Relaxed surfaces of Ir2MgRhO8 (Immm)

Miller indices refer to the conventional cell with roughly a = 6.3 Å, b = 6.4 Å, c = 12.5 Å. A slab's termination, or an adsorbate's site, needn't be the most stable one. Unless it was free, the lattice is the bulk crystal's, which may come from another functional.

A (010) slab with OH added as an adsorbate (HIr16Mg8O65Rh8, net moment 1 μB), relaxed in r2SCAN with the first 48 atoms held:
98
Lattice="6.3273 0 0 0 12.4575 0 0 0 26.4601" pbc="T T F"
O 0 1.557 5.902
O 0 4.663 5.867
O 0 7.795 5.867
O 0 10.9 5.902
Ir 0 6.229 7.035
Ir 0 0 7.077
O 1.87 0 7.075
O 4.457 0 7.075
O 1.922 3.125 7.064
O 4.406 3.125 7.064
Ir 0 3.151 7.057
O 1.926 6.229 7.147
O 4.401 6.229 7.147
Ir 0 9.306 7.057
O 1.922 9.333 7.064
O 4.406 9.333 7.064
Mg 3.164 1.521 7.231
Mg 3.164 10.937 7.231
Rh 3.164 4.637 7.276
Rh 3.164 7.82 7.276
O 0 1.581 8.318
O 0 4.687 8.258
O 0 7.77 8.258
O 0 10.876 8.318
O 3.164 1.545 9.21
O 3.164 4.66 9.205
O 3.164 7.798 9.205
O 3.164 10.913 9.21
O 1.252 0 10.345
O 5.075 0 10.345
Rh 0 1.576 10.314
O 1.271 3.092 10.348
O 5.056 3.092 10.348
Mg 0 4.7 10.283
Mg 0 7.758 10.283
O 1.271 9.365 10.348
O 5.056 9.365 10.348
Rh 0 10.881 10.314
Ir 3.164 0 10.421
Ir 3.164 3.048 10.418
O 1.315 6.229 10.36
Ir 3.164 6.229 10.424
O 5.012 6.229 10.36
Ir 3.164 9.409 10.418
O 3.164 1.551 11.623
O 3.164 4.66 11.641
O 3.164 7.797 11.641
O 3.164 10.907 11.623
O 6.327 1.57 12.326
O 6.326 4.682 12.337
O 6.326 7.786 12.337
O 0 10.892 12.327
Ir 6.324 3.172 13.544
Ir 6.326 6.231 13.535
Ir 0 9.283 13.543
Ir 0.003 0.024 13.552
O 1.85 0.001 13.594
O 4.483 0.001 13.599
O 1.89 3.135 13.604
O 4.432 3.136 13.604
Rh 3.161 4.651 13.641
O 1.91 6.23 13.61
O 4.414 6.229 13.612
Rh 3.163 7.804 13.644
O 1.892 9.32 13.609
O 4.436 9.32 13.612
Mg 3.163 1.53 13.673
Mg 3.164 10.93 13.674
O 6.325 4.688 14.736
O 0.001 7.776 14.749
O 0.005 1.58 14.784
O 0.007 10.891 14.758
O 3.159 4.64 15.635
O 3.16 7.799 15.638
O 3.163 1.531 15.695
O 3.155 10.904 15.695
Mg 6.324 4.699 16.7
Mg 6.326 7.741 16.728
Rh 6.326 10.858 16.683
Rh 6.325 1.564 16.806
O 1.247 3.096 16.846
O 1.244 12.431 16.814
O 5.078 12.43 16.773
Ir 3.158 3.065 16.893
O 5.074 3.108 16.872
O 1.291 6.217 16.883
Ir 3.162 6.218 16.877
O 5.032 6.219 16.879
O 1.242 9.346 16.891
O 5.081 9.345 16.878
Ir 3.162 9.369 16.898
Ir 3.162 12.443 16.917
O 3.173 1.551 18.08
O 3.163 4.657 18.051
O 3.163 7.774 18.053
O 3.172 10.882 18.087
O 6.281 1.411 18.703
H 5.895 2.212 19.084

A (010) slab with O2H added as an adsorbate (HIr16Mg8O66Rh8, net moment 2 μB), relaxed in r2SCAN with the first 48 atoms held:
99
Lattice="6.3273 0 0 0 12.4575 0 0 0 26.4601" pbc="T T F"
O 0 1.557 5.902
O 0 4.663 5.867
O 0 7.795 5.867
O 0 10.9 5.902
Ir 0 6.229 7.035
Ir 0 0 7.077
O 1.87 0 7.075
O 4.457 0 7.075
O 1.922 3.125 7.064
O 4.406 3.125 7.064
Ir 0 3.151 7.057
O 1.926 6.229 7.147
O 4.401 6.229 7.147
Ir 0 9.306 7.057
O 1.922 9.333 7.064
O 4.406 9.333 7.064
Mg 3.164 1.521 7.231
Mg 3.164 10.937 7.231
Rh 3.164 4.637 7.276
Rh 3.164 7.82 7.276
O 0 1.581 8.318
O 0 4.687 8.258
O 0 7.77 8.258
O 0 10.876 8.318
O 3.164 1.545 9.21
O 3.164 4.66 9.205
O 3.164 7.798 9.205
O 3.164 10.913 9.21
O 1.252 0 10.345
O 5.075 0 10.345
Rh 0 1.576 10.314
O 1.271 3.092 10.348
O 5.056 3.092 10.348
Mg 0 4.7 10.283
Mg 0 7.758 10.283
O 1.271 9.365 10.348
O 5.056 9.365 10.348
Rh 0 10.881 10.314
Ir 3.164 0 10.421
Ir 3.164 3.048 10.418
O 1.315 6.229 10.36
Ir 3.164 6.229 10.424
O 5.012 6.229 10.36
Ir 3.164 9.409 10.418
O 3.164 1.551 11.623
O 3.164 4.66 11.641
O 3.164 7.797 11.641
O 3.164 10.907 11.623
O 6.326 1.57 12.328
O 0.001 4.68 12.343
O 0 7.785 12.339
O 0 10.893 12.328
Ir 0 6.23 13.54
Ir 0 9.286 13.545
O 1.845 0.003 13.604
O 4.478 0.002 13.601
Ir 6.325 0.026 13.557
O 1.891 3.132 13.604
O 4.433 3.133 13.601
Ir 6.325 3.169 13.55
Rh 3.163 4.649 13.631
O 1.912 6.229 13.609
O 4.415 6.229 13.607
Rh 3.164 7.805 13.636
O 1.893 9.323 13.612
O 4.434 9.323 13.61
Mg 3.163 1.529 13.692
Mg 3.162 10.932 13.662
O 6.325 4.685 14.747
O 6.324 1.579 14.785
O 0 7.778 14.75
O 6.325 10.901 14.766
O 3.171 4.649 15.624
O 3.171 7.806 15.621
O 3.173 1.54 15.729
O 3.17 10.912 15.684
Mg 0.004 4.701 16.721
Mg 0.01 7.743 16.725
Rh 0.011 10.861 16.701
Rh 0.011 1.567 16.854
O 1.263 3.111 16.885
Ir 3.166 3.121 16.88
O 5.076 3.104 16.911
O 1.299 6.223 16.869
Ir 3.171 6.237 16.862
O 5.042 6.227 16.877
O 1.257 9.344 16.875
O 5.091 9.344 16.887
Ir 3.176 9.364 16.876
O 1.255 12.435 16.855
Ir 3.171 12.413 16.915
O 5.089 12.439 16.872
O 3.166 4.688 18.041
O 3.164 7.777 18.037
O 3.166 10.862 18.081
O 3.137 1.57 18.18
H 3.908 1.595 18.803
O 0.141 1.532 18.85
O 5.408 1.582 19.549
